Relaxed surfaces of BiSb3Se6 (P21/m)

Miller indices refer to the conventional cell with roughly a = 11.8 Å, b = 4.0 Å, c = 11.6 Å, beta = 90.4°. A slab's termination, or an adsorbate's site, needn't be the most stable one. Unless it was free, the lattice is the bulk crystal's, which may come from another functional.

A (100) slab (2 Bi, 6 Sb and 12 Se atoms), relaxed in r2SCAN+rVV10 with the first 6 atoms held:
20
Lattice="4.0254 0 0 0 11.5789 0 0 0 25.4919" pbc="T T F"
Se 3.019 5.219 11.245
Sb 3.019 0.507 11.461
Se 1.006 2.315 12.227
Se 3.019 8.152 13.183
Sb 1.006 6.425 13.947
Se 1.006 11.064 14.175
Se 3.019 9.412 7.194
Sb 1.006 11.112 8.028
Se 1.006 6.436 8.063
Se 3.019 1.59 9.108
Sb 3.019 7.668 9.297
Sb 1.006 3.85 10.073
Se 1.006 10.146 10.403
Se 3.019 4.357 15.092
Bi 3.019 9.706 15.524
Bi 1.006 1.91 16.057
Se 1.006 7.427 16.343
Se 3.019 0.615 17.425
Sb 3.019 5.295 17.478
Se 1.006 3.661 18.34

A (301) slab (6 Bi, 18 Sb and 36 Se atoms), relaxed in r2SCAN+rVV10 with the first 28 atoms held:
60
Lattice="4.0254 0 0 0 36.6836 0 0 0 28.2609" pbc="T T F"
Sb 3.019 24.345 11.85
Sb 1.006 10.601 11.907
Se 1.006 22.463 12.008
Sb 3.019 6.939 12.128
Sb 1.006 18.182 12.349
Se 3.019 2.659 12.47
Sb 1.006 0.777 12.627
Sb 3.019 14.52 12.57
Bi 1.006 32.688 13.038
Se 3.019 35.157 13.04
Se 1.006 8.398 13.443
Se 3.019 11.463 13.463
Se 3.019 30.979 13.903
Se 3.019 19.65 14.004
Se 1.006 16.415 14.257
Se 1.006 5.086 14.358
Se 1.006 24.602 14.798
Se 3.019 27.667 14.818
Se 1.006 0.908 15.221
Bi 3.019 3.377 15.222
Sb 3.019 35.288 15.634
Sb 1.006 21.545 15.691
Se 1.006 33.406 15.791
Sb 3.019 17.883 15.912
Sb 1.006 29.126 16.133
Se 3.019 13.602 16.253
Sb 1.006 11.72 16.411
Sb 3.019 25.464 16.354
Se 3.019 5.516 7.316
Se 1.006 2.166 7.789
Sb 1.006 6.999 8.598
Se 3.019 28.398 8.639
Sb 3.019 3.423 8.948
Sb 1.006 26.534 8.912
Se 3.019 24.255 9.28
Bi 1.006 21.692 9.386
Se 3.019 19.912 9.766
Se 3.019 8.626 10.166
Se 1.006 30.986 10.505
Se 1.006 5.402 10.595
Se 1.006 13.625 11.025
Se 3.019 16.713 11.063
Bi 3.019 29.261 11.325
Se 1.006 26.669 11.482
Se 3.019 9.396 16.779
Bi 1.006 6.804 16.936
Se 1.006 19.352 17.198
Se 3.019 22.44 17.236
Se 3.019 30.663 17.666
Se 3.019 5.079 17.756
Se 1.006 27.439 18.095
Se 1.006 16.153 18.495
Bi 3.019 14.373 18.875
Se 1.006 11.81 18.981
Sb 3.019 9.531 19.349
Sb 1.006 32.642 19.313
Se 1.006 7.667 19.621
Sb 3.019 29.066 19.662
Se 3.019 33.899 20.472
Se 1.006 30.549 20.945

A (201) slab (4 Bi, 12 Sb and 24 Se atoms), relaxed in r2SCAN+rVV10:
40
Lattice="4.0254 0 0 0 26.017 0 0 0 24.9092" pbc="T T F"
Se 3.019 22.757 7.566
Bi 1.006 9.101 8.095
Se 3.019 7.275 8.193
Se 3.019 11.673 8.383
Sb 1.006 13.966 8.401
Se 3.019 15.85 8.498
Se 1.006 0.961 8.73
Sb 3.019 20.784 9.084
Se 3.019 4.001 9.164
Sb 1.006 24.128 9.38
Sb 3.019 1.638 10.425
Sb 1.006 5.209 10.663
Se 1.006 21.596 10.712
Se 1.006 9.43 10.785
Se 1.006 18.062 10.782
Sb 3.019 11.381 10.953
Se 1.006 13.661 10.962
Se 3.019 24.586 11.157
Bi 3.019 16.25 11.298
Se 1.006 3.2 12.313
Se 3.019 6.426 12.596
Bi 1.006 19.392 13.611
Se 1.006 11.057 13.752
Se 3.019 21.982 13.947
Sb 1.006 24.261 13.956
Se 3.019 0.195 14.125
Se 3.019 17.58 14.127
Sb 3.019 4.416 14.246
Se 3.019 14.047 14.197
Sb 1.006 7.987 14.484
Sb 3.019 11.514 15.529
Se 1.006 5.625 15.745
Sb 1.006 14.859 15.825
Se 3.019 8.665 16.179
Se 1.006 19.793 16.411
Sb 3.019 21.677 16.509
Se 1.006 23.969 16.526
Se 1.006 2.35 16.716
Bi 3.019 0.524 16.814
Se 1.006 12.886 17.343
